Relaxed surfaces of HgTiW5Ta2 (Cmcm)

Miller indices refer to the conventional cell with roughly a = 3.2 Å, b = 60.1 Å, c = 3.2 Å. A slab's termination, or an adsorbate's site, needn't be the most stable one. Unless it was free, the lattice is the bulk crystal's, which may come from another functional.

A (010) slab (2 Hg, 4 Ta, 2 Ti and 10 W atoms), relaxed in r2SCAN:
18
Lattice="3.1911 0 0 0 3.1922 0 0 0 42.684" pbc="T T F"
Hg 0 2.394 7.48
Ti 1.596 0.798 9.332
W 0 2.394 10.902
W 1.596 0.798 12.428
Ta 0 2.394 14.092
W 1.596 0.798 15.734
W 0 2.394 17.272
Ta 1.596 0.798 18.923
W 0 2.394 20.573
W 1.596 0.798 22.111
Ta 0 2.394 23.761
W 1.596 0.798 25.412
W 0 2.394 26.95
Ta 1.596 0.798 28.592
W 0 2.394 30.256
W 1.596 0.798 31.782
Ti 0 2.394 33.352
Hg 1.596 0.798 35.204

A (111) slab (10 Hg, 20 Ta, 10 Ti and 50 W atoms), relaxed in r2SCAN:
90
Lattice="4.5137 0 0 1.1281 30.2873 0 0 0 24.9563" pbc="T T F"
Hg 0.559 1.386 7.733
Ti 2.824 3.49 7.818
Ta 0.558 8.108 7.775
W 0.557 5.035 7.871
W 2.814 6.442 7.874
W 2.818 9.716 7.895
W 0.563 11.198 7.919
Ta 2.821 12.831 7.857
W 0.564 14.46 7.985
W 2.822 15.942 8.016
Ta 5.079 17.576 7.96
W 2.822 19.206 8.091
W 5.079 20.69 8.132
Ta 2.825 22.306 8.087
Hg 2.747 28.977 8.213
W 5.084 23.97 8.255
W 2.831 25.378 8.324
Ti 5.073 26.934 8.359
Hg 2.798 1.348 9.927
Ti 0.563 3.273 9.909
W 2.816 4.842 10.023
W 0.559 6.383 10.045
Ta 2.817 8.014 10.059
W 0.561 9.623 10.086
W 2.819 11.161 10.113
Ta 0.563 12.774 10.147
W 2.821 14.385 10.18
W 5.079 15.92 10.212
Ta 2.822 17.531 10.249
W 5.08 19.145 10.284
W 2.824 20.683 10.325
Ta 5.082 22.293 10.367
W 2.828 23.924 10.428
Ti 2.838 27.061 10.438
W 5.087 25.461 10.478
Hg 5.067 29.048 10.559
Hg 0.559 1.293 12.144
Ti 2.814 3.177 12.238
W 0.557 4.736 12.252
W 2.815 6.298 12.286
Ta 0.56 7.96 12.324
W 2.818 9.569 12.359
W 0.562 11.104 12.393
Ta 2.82 12.722 12.427
W 0.564 14.339 12.462
W 2.822 15.864 12.494
Ta 5.079 17.482 12.529
W 2.823 19.099 12.564
W 5.081 20.635 12.597
Ta 2.825 22.243 12.632
W 5.084 23.906 12.671
W 2.828 25.467 12.704
Ti 5.085 27.026 12.719
Hg 2.827 28.91 12.812
Hg 2.832 1.155 14.397
Ti 0.548 3.142 14.518
W 2.813 4.742 14.478
W 0.558 6.279 14.529
Ta 2.817 7.91 14.59
W 0.562 9.521 14.632
W 2.82 11.058 14.672
Ta 0.563 12.672 14.708
W 2.821 14.283 14.744
W 5.078 15.819 14.777
Ta 2.822 17.429 14.809
W 5.08 19.042 14.843
W 2.825 20.58 14.87
Ta 5.083 22.189 14.897
W 2.826 23.82 14.912
W 5.084 25.362 14.933
Ti 2.822 26.93 15.047
Hg 5.101 28.855 15.029
Ti 2.826 3.27 16.597
W 0.555 4.825 16.633
Hg 0.639 1.226 16.744
W 2.815 6.233 16.702
W 2.82 9.513 16.824
Ta 0.561 7.897 16.869
W 0.564 10.997 16.865
W 0.564 14.262 16.94
Ta 2.821 12.628 16.996
W 2.821 15.743 16.972
W 2.823 19.005 17.037
Ta 5.079 17.372 17.099
W 5.081 20.487 17.061
W 5.085 23.761 17.082
W 2.829 25.168 17.085
Ti 5.075 26.713 17.139
Ta 2.827 22.096 17.181
Hg 2.826 28.817 17.223

A (151) slab (10 Hg, 20 Ta, 10 Ti and 50 W atoms), relaxed in r2SCAN:
90
Lattice="4.5137 0 0 1.1266 30.7877 0 0 0 28.8662" pbc="T T F"
Hg 0.623 4.065 7.425
Ti 2.877 5.833 7.928
W 0.615 7.313 8.249
W 2.867 8.699 8.486
Ta 0.601 10.34 8.664
W 2.85 11.893 9.042
W 0.584 13.349 9.305
Ta 2.832 14.961 9.507
Hg 2.887 3.393 9.594
W 5.079 16.544 9.895
Ti 0.626 5.208 9.988
W 2.813 17.998 10.165
W 2.878 6.755 10.349
Ta 5.06 19.619 10.375
W 0.611 8.261 10.624
W 2.793 21.204 10.765
Ta 2.859 9.859 10.906
W 5.041 22.664 11.051
W 0.593 11.435 11.193
Ta 2.773 24.265 11.271
W 2.841 12.945 11.467
W 5.016 25.879 11.715
Hg 0.655 2.871 11.781
Ta 0.575 14.526 11.76
W 2.747 27.256 12.012
W 2.822 16.105 12.05
Ti 2.914 4.719 12.206
W 5.07 17.613 12.329
Ti 4.984 28.779 12.296
W 0.63 6.249 12.519
Hg 1.463 0.112 12.55
Ta 2.803 19.195 12.624
W 2.873 7.782 12.817
W 5.05 20.78 12.919
Ta 0.604 9.416 13.127
W 2.784 22.291 13.209
W 2.851 10.996 13.426
Ta 5.03 23.875 13.518
W 0.585 12.503 13.707
W 2.761 25.476 13.848
Hg 2.975 2.379 13.97
Ta 2.833 14.091 14.001
W 5.004 26.992 14.155
W 5.08 15.679 14.295
Ti 2.734 28.572 14.367
Ti 0.646 4.284 14.499
W 2.814 17.177 14.571
W 2.89 5.863 14.712
Ta 5.061 18.765 14.865
Hg 4.918 30.477 14.897
W 0.619 7.379 15.019
W 2.794 20.352 15.159
Ta 2.864 8.981 15.348
W 5.042 21.86 15.44
W 0.596 10.565 15.657
Ta 2.775 23.439 15.739
W 2.843 12.075 15.947
W 5.021 25.073 16.049
Ta 0.576 13.661 16.242
Hg 0.79 1.956 16.316
W 2.75 26.607 16.347
W 2.823 15.242 16.537
Ti 2.909 4.077 16.57
Ti 4.979 28.137 16.66
W 5.071 16.751 16.816
W 0.633 5.599 16.854
Ta 2.805 18.329 17.106
Hg 2.725 29.985 17.085
W 2.877 6.976 17.151
W 5.052 19.911 17.4
Ta 0.607 8.591 17.595
W 2.787 21.42 17.673
W 2.852 10.192 17.815
Ta 5.034 22.997 17.96
W 0.586 11.651 18.101
W 2.768 24.595 18.242
Ta 2.834 13.236 18.491
W 5.016 26.1 18.518
W 0.567 14.857 18.702
Ti 2.754 27.648 18.878
W 2.815 16.311 18.971
Hg 5.006 29.462 19.273
Ta 5.062 17.895 19.359
W 2.796 19.506 19.561
W 5.044 20.963 19.824
Ta 2.779 22.515 20.202
W 5.027 24.157 20.381
W 2.765 25.542 20.617
Ti 5.016 27.022 20.938
Hg 2.757 28.791 21.442

A (131) slab (10 Hg, 20 Ta, 10 Ti and 50 W atoms), relaxed in r2SCAN:
90
Lattice="4.5137 0 0 -1.1295 30.455 0 0 0 26.9598" pbc="T T F"
Hg 0.615 2.575 7.402
Ti 2.872 4.391 7.784
W 0.618 5.899 7.991
W 2.87 7.3 8.127
Ta 0.603 8.954 8.18
W 2.851 10.537 8.442
W 0.585 12.011 8.595
Ta 2.833 13.638 8.679
W 0.567 15.25 8.948
W 2.815 16.722 9.11
Ta 0.549 18.356 9.2
W 2.796 19.968 9.472
Hg 2.877 2.004 9.603
W 0.531 21.445 9.649
Ta 2.778 23.06 9.749
Ti 0.651 3.943 9.872
W 2.882 5.494 10.124
W 0.509 24.705 10.067
W 0.614 7.025 10.286
W 2.756 26.098 10.263
Ta 2.861 8.647 10.449
Ti 0.481 27.646 10.436
Hg 2.602 29.785 10.503
W 0.594 10.245 10.617
W 2.843 11.773 10.779
Ta 0.576 13.375 10.955
W 2.824 14.975 11.128
W 0.559 16.501 11.295
Ta 2.806 18.103 11.473
W 0.539 19.708 11.651
Hg 0.667 1.764 11.845
W 2.787 21.237 11.828
Ta 0.521 22.84 12.017
Ti 2.899 3.621 12.153
W 2.767 24.462 12.226
W 0.627 5.17 12.328
W 0.499 25.993 12.415
W 2.872 6.723 12.506
Ti 2.749 27.597 12.507
Ta 0.604 8.378 12.694
W 2.852 9.978 12.875
Hg 0.396 29.559 12.859
W 0.586 11.504 13.044
Ta 2.834 13.113 13.221
W 0.567 14.72 13.397
W 2.815 16.237 13.563
Ta 0.549 17.844 13.739
W 2.796 19.452 13.916
Hg 2.987 1.398 14.101
W 0.531 20.979 14.085
Ta 2.778 22.579 14.266
Ti 0.634 3.359 14.453
W 2.884 4.963 14.545
W 0.511 24.233 14.453
W 2.756 25.787 14.632
W 0.615 6.495 14.734
Ti 0.484 27.336 14.807
Ta 2.862 8.116 14.943
W 0.595 9.72 15.132
Hg 2.716 29.193 15.114
W 2.843 11.249 15.309
Ta 0.577 12.854 15.487
W 2.824 14.456 15.665
W 0.559 15.982 15.832
Ta 2.806 17.582 16.005
W 0.54 19.184 16.181
W 2.789 20.712 16.343
Hg 0.781 1.172 16.457
Ti 2.901 3.311 16.523
Ta 0.522 22.31 16.511
W 0.626 4.859 16.697
W 2.768 23.932 16.674
W 0.501 25.463 16.836
W 2.874 6.252 16.892
Ti 2.732 27.014 17.087
Ta 0.604 7.897 17.211
W 2.851 9.511 17.311
Hg 0.505 28.953 17.357
W 0.586 10.989 17.487
Ta 2.834 12.601 17.76
W 0.567 14.235 17.85
W 2.816 15.707 18.012
Ta 0.55 17.319 18.281
W 2.797 18.945 18.365
W 0.532 20.42 18.518
Ta 2.779 22.002 18.779
W 0.512 23.657 18.833
W 2.764 25.058 18.969
Ti 0.511 26.566 19.176
Hg 2.768 28.381 19.558

A (171) slab (10 Hg, 20 Ta, 10 Ti and 50 W atoms), relaxed in r2SCAN with the first 58 atoms held:
90
Lattice="4.5137 0 0 -1.131 31.2801 0 0 0 30.6509" pbc="T T F"
W 0.559 13.064 11.726
Hg 0.56 4.478 11.817
W 2.815 22.997 11.986
W 2.816 14.552 12.114
Ti 2.817 6.311 12.296
W 0.559 24.486 12.374
Ta 0.559 16.15 12.531
W 0.56 7.814 12.688
Ta 2.815 26.074 12.789
W 2.816 17.746 12.948
W 2.817 9.293 13.074
W 0.559 27.686 13.209
W 0.559 19.233 13.336
Ta 0.56 10.905 13.495
W 2.815 29.165 13.595
Ta 2.816 20.829 13.752
W 2.817 12.494 13.909
Hg 2.818 3.908 14.001
Ti 0.559 30.668 13.988
W 0.559 22.428 14.17
W 0.56 13.982 14.298
Hg 3.946 1.221 14.466
Ti 0.561 5.741 14.479
W 2.816 23.916 14.558
Ta 2.817 15.58 14.715
W 2.818 7.244 14.872
Ta 0.559 25.504 14.972
W 0.56 17.176 15.131
W 0.561 8.723 15.258
W 2.816 27.116 15.393
W 2.817 18.664 15.52
Ta 2.818 10.335 15.678
W 0.559 28.595 15.779
Ta 0.56 20.259 15.936
W 0.561 11.924 16.093
Hg 0.561 3.338 16.185
Ti 2.816 30.099 16.171
W 2.817 21.858 16.353
W 2.818 13.412 16.481
Hg 1.69 0.651 16.65
Ti 2.818 5.171 16.663
W 0.56 23.346 16.742
Ta 0.561 15.01 16.899
W 0.561 6.674 17.055
Ta 2.817 24.934 17.156
W 2.818 16.606 17.315
W 2.818 8.153 17.441
W 0.56 26.546 17.577
W 0.561 18.094 17.703
Ta 0.561 9.765 17.862
W 2.817 28.025 17.963
Ta 2.818 19.689 18.12
W 2.818 11.354 18.277
Ti 0.56 29.529 18.355
W 0.561 21.288 18.537
W 0.561 12.842 18.665
Hg 3.948 0.081 18.834
W 2.818 22.776 18.925
Hg 0.558 5.982 7.462
Ti 2.815 7.706 8.067
W 0.56 9.159 8.491
W 2.817 10.528 8.824
Ta 0.56 12.164 9.124
Hg 2.817 5.161 9.606
W 2.817 13.698 9.624
W 0.559 15.14 10.008
Ti 0.559 6.934 10.096
Ta 2.816 16.752 10.343
W 2.817 8.457 10.548
W 0.559 18.332 10.844
W 0.559 9.944 10.922
W 2.816 19.783 11.218
Ta 2.816 11.517 11.319
Ta 0.559 21.41 11.558
Ta 2.818 14.43 19.092
Ta 0.561 24.322 19.332
W 0.561 16.057 19.433
W 2.817 25.895 19.729
W 2.818 17.508 19.807
W 0.56 27.383 20.103
Ta 0.561 19.088 20.308
W 2.818 20.699 20.643
Ti 2.818 28.906 20.555
W 0.56 22.141 21.027
Hg 0.56 30.679 21.045
Ta 2.817 23.675 21.527
W 0.56 25.311 21.827
W 2.817 26.681 22.16
Ti 0.561 28.133 22.584
Hg 2.819 29.858 23.189

A (170) slab (8 Hg, 16 Ta, 8 Ti and 40 W atoms), relaxed in r2SCAN with the first 28 atoms held:
72
Lattice="3.1922 0 0 0 32.2614 0 0 0 26.6224" pbc="T T F"
W 0.798 31.4 11.159
Hg 2.394 4.36 11.385
Ti 2.394 9.018 11.403
Ta 0.798 14.025 11.55
Ta 2.394 19.11 11.726
Ta 0.798 24.199 11.903
Ta 2.394 29.285 12.079
Ti 0.798 2.03 12.226
Hg 0.798 6.688 12.244
W 2.394 11.909 12.47
W 0.798 17.008 12.651
W 2.394 22.1 12.829
W 0.798 27.192 13.007
W 2.394 0.02 13.185
W 0.798 9.923 13.438
W 2.394 15.013 13.615
W 0.798 20.105 13.793
W 2.394 25.197 13.972
W 0.798 30.295 14.153
Hg 2.394 3.255 14.378
Ti 2.394 7.913 14.397
Ta 0.798 12.92 14.544
Ta 2.394 18.006 14.72
Ta 0.798 23.094 14.897
Ta 2.394 28.18 15.073
Ti 0.798 0.925 15.22
Hg 0.798 5.584 15.238
W 2.394 10.805 15.464
W 0.798 12.153 7.694
W 2.394 17.213 7.822
W 0.798 22.312 7.997
W 2.394 27.414 8.171
W 0.798 0.259 8.356
Ti 2.394 10.216 8.351
Hg 2.394 5.371 8.498
Ta 0.798 15.195 8.492
Ta 2.394 20.276 8.681
Ta 0.798 25.365 8.852
Ta 2.394 30.42 9.015
Hg 0.798 7.868 9.147
Ti 0.798 2.953 9.161
W 2.394 13.048 9.498
W 0.798 18.135 9.646
W 2.394 23.227 9.82
W 0.798 28.321 10.003
W 2.394 1.103 10.224
W 0.798 11.031 10.463
W 2.394 16.118 10.628
W 0.798 21.207 10.805
W 2.394 26.297 10.982
W 0.798 15.907 15.64
W 2.394 20.998 15.817
W 0.798 26.086 15.994
W 2.394 31.173 16.159
W 0.798 8.84 16.399
W 2.394 13.884 16.619
W 0.798 18.978 16.802
W 2.394 24.07 16.976
W 0.798 29.156 17.124
Hg 2.394 2.075 17.475
Ti 2.394 6.99 17.461
Ta 0.798 11.785 17.607
Ta 2.394 16.839 17.77
Ta 0.798 21.928 17.942
Hg 0.798 4.572 18.124
Ta 2.394 27.009 18.13
W 2.394 9.684 18.266
Ti 0.798 31.988 18.272
W 0.798 14.79 18.452
W 2.394 19.893 18.625
W 0.798 24.991 18.8
W 2.394 30.051 18.928

A (061) slab (8 Hg, 16 Ta, 8 Ti and 40 W atoms), relaxed in r2SCAN with the first 24 atoms held:
72
Lattice="3.1911 0 0 -1.5956 31.7452 0 0 0 26.301" pbc="T T F"
Ti 1.596 4.193 11.444
Ta 0 9.201 11.533
Ta 1.596 14.29 11.597
Ta 0 19.381 11.66
Ta 1.596 24.47 11.724
Ti 0 29.478 11.814
W 0 6.156 12.497
W 1.596 11.248 12.56
W 0 16.343 12.622
W 1.596 21.438 12.684
W 0 26.54 12.744
Hg 0 0.02 12.764
Hg 0 2.869 13.537
W 1.596 8.095 13.557
W 0 13.196 13.617
W 1.596 18.291 13.679
W 0 23.386 13.741
W 1.596 28.479 13.804
Ti 1.596 5.156 14.487
Ta 0 10.164 14.577
Ta 1.596 15.253 14.641
Ta 0 20.344 14.704
Ta 1.596 25.433 14.768
Ti 0 30.441 14.857
Hg 0 1.162 7.481
W 1.596 6.189 7.664
W 0 11.27 7.713
W 1.596 16.362 7.782
W 0 21.452 7.844
W 1.596 26.487 7.961
Ti 1.596 3.508 8.311
Ta 0 8.25 8.42
Ta 1.596 13.284 8.493
Ta 0 18.363 8.564
Ta 1.596 23.437 8.61
Ti 0 28.422 8.721
W 0 5.265 9.5
W 1.596 10.282 9.506
Hg 1.596 30.739 9.526
W 0 15.364 9.564
W 1.596 20.452 9.628
W 0 25.532 9.718
Hg 0 1.945 10.463
W 1.596 7.177 10.532
W 0 12.245 10.58
W 1.596 17.331 10.642
W 0 22.421 10.702
W 1.596 27.508 10.78
W 0 7.126 15.521
W 1.596 12.213 15.599
W 0 17.303 15.659
W 1.596 22.39 15.721
Hg 0 0.944 15.838
W 0 27.457 15.769
W 1.596 9.103 16.583
W 0 14.182 16.673
W 1.596 19.27 16.737
Hg 0 3.895 16.775
W 0 24.352 16.795
W 1.596 29.369 16.801
Ti 1.596 6.212 17.58
Ta 0 11.197 17.691
Ta 1.596 16.271 17.737
Ta 0 21.35 17.808
Ta 1.596 26.384 17.881
Ti 0 31.126 17.99
W 0 8.147 18.34
W 1.596 13.182 18.457
W 0 18.273 18.519
W 1.596 23.364 18.588
W 0 28.446 18.637
Hg 0 1.727 18.82

A (150) slab (8 Hg, 16 Ta, 8 Ti and 40 W atoms), relaxed in r2SCAN with the first 30 atoms held:
72
Lattice="3.1922 0 0 0 31.3001 0 0 0 28.5588" pbc="T T F"
W 0.798 21.683 11.852
Ti 2.394 3.438 11.993
W 2.394 16.597 12.161
Hg 2.394 30.1 12.42
W 0.798 11.511 12.471
W 0.798 24.881 12.695
W 2.394 6.419 12.778
W 2.394 19.789 13.002
Hg 0.798 1.2 13.053
W 0.798 14.703 13.312
Ti 0.798 27.862 13.48
W 2.394 9.617 13.622
Ta 2.394 22.864 13.813
W 0.798 4.534 13.932
Ta 0.798 17.784 14.124
Ta 2.394 12.702 14.435
W 2.394 25.953 14.627
Ta 0.798 7.623 14.746
W 0.798 20.869 14.937
Ti 2.394 2.625 15.079
W 2.394 15.783 15.247
Hg 2.394 29.287 15.506
W 0.798 10.698 15.556
W 0.798 24.068 15.78
W 2.394 5.605 15.864
Hg 0.798 0.387 16.139
W 2.394 18.975 16.088
W 0.798 13.89 16.398
Ti 0.798 27.048 16.566
W 2.394 8.804 16.707
W 2.394 11.523 7.644
W 0.798 6.327 7.997
Ta 2.394 14.355 8.186
Ta 0.798 9.397 8.49
Ti 2.394 4.406 8.829
W 2.394 17.008 9.071
W 0.798 12.4 9.432
Hg 2.394 30.871 9.473
W 2.394 7.335 9.715
Hg 0.798 2.137 9.828
W 0.798 25.712 9.797
W 2.394 20.666 10.117
W 0.798 15.442 10.244
Ti 0.798 28.507 10.367
W 2.394 10.451 10.527
Ta 2.394 23.688 10.636
W 0.798 5.383 10.853
Ta 0.798 18.583 10.937
Ta 2.394 13.501 11.398
W 2.394 26.741 11.57
Ta 0.798 8.456 11.675
Ta 2.394 22.031 16.883
W 0.798 3.745 16.989
Ta 0.798 16.986 17.16
Ta 2.394 11.904 17.622
W 2.394 25.104 17.706
Ta 0.798 6.799 17.923
W 0.798 20.035 18.032
Ti 2.394 1.979 18.191
W 2.394 15.044 18.315
W 0.798 9.82 18.442
Hg 2.394 28.349 18.731
W 2.394 4.774 18.762
W 0.798 23.152 18.844
W 2.394 18.087 19.127
Hg 0.798 30.916 19.086
W 0.798 13.479 19.488
Ti 0.798 26.081 19.73
Ta 2.394 21.089 20.069
Ta 0.798 16.132 20.372
W 2.394 24.16 20.562
W 0.798 18.964 20.915

A (041) slab (8 Hg, 16 Ta, 8 Ti and 40 W atoms), relaxed in r2SCAN:
72
Lattice="3.1911 0 0 -1.5956 30.9323 0 0 0 30.1434" pbc="T T F"
W 1.596 22.802 7.839
Ta 1.596 20.081 8.171
W 1.596 17.392 8.866
Ti 0 24.874 8.856
W 1.596 13.516 9.587
W 0 21.945 9.613
Ta 1.596 10.72 9.924
Hg 1.596 27.148 9.883
W 0 18.901 10.161
W 1.596 7.993 10.635
Ta 0 15.705 10.557
W 1.596 23.847 10.78
Hg 1.596 30.019 10.751
W 0 12.576 11.325
W 1.596 4.19 11.462
Ta 1.596 20.746 11.484
Ti 1.596 1.397 11.904
W 0 9.497 11.905
W 1.596 17.628 11.955
Ti 0 25.745 12.015
Ta 0 6.297 12.355
W 1.596 14.442 12.538
W 0 22.697 12.681
Hg 1.596 27.923 13.084
W 0 3.13 13.178
Ta 1.596 11.347 13.219
W 0 19.459 13.297
W 1.596 8.205 13.715
Ta 0 16.341 13.807
W 1.596 24.517 13.88
Hg 1.596 30.704 13.899
W 1.596 4.974 14.369
W 0 13.251 14.442
Ta 1.596 21.39 14.573
W 0 10.038 15.04
Ti 1.596 1.903 15.057
W 1.596 18.259 15.104
Ti 0 26.394 15.086
Ta 0 6.907 15.57
W 1.596 15.046 15.702
W 0 23.323 15.774
Hg 1.596 28.525 16.244
W 0 3.78 16.263
Ta 1.596 11.956 16.336
W 0 20.092 16.428
W 1.596 8.838 16.846
Ta 0 16.95 16.924
W 1.596 25.167 16.966
Hg 0 0.374 17.059
W 1.596 5.6 17.462
W 0 13.855 17.605
Ta 1.596 22 17.788
Ti 1.596 2.552 18.128
W 0 10.668 18.189
W 1.596 18.799 18.238
Ti 0 26.899 18.24
Ta 0 7.551 18.659
W 0 24.107 18.681
W 1.596 15.721 18.818
W 0 4.45 19.364
Hg 1.596 29.21 19.392
W 0 20.304 19.509
Ta 1.596 12.591 19.587
W 1.596 9.396 19.982
Ta 0 17.577 20.219
Hg 0 1.149 20.261
W 1.596 6.352 20.53
W 0 14.781 20.557
Ti 1.596 3.423 21.287
W 0 10.905 21.277
Ta 0 8.216 21.972
W 0 5.495 22.304
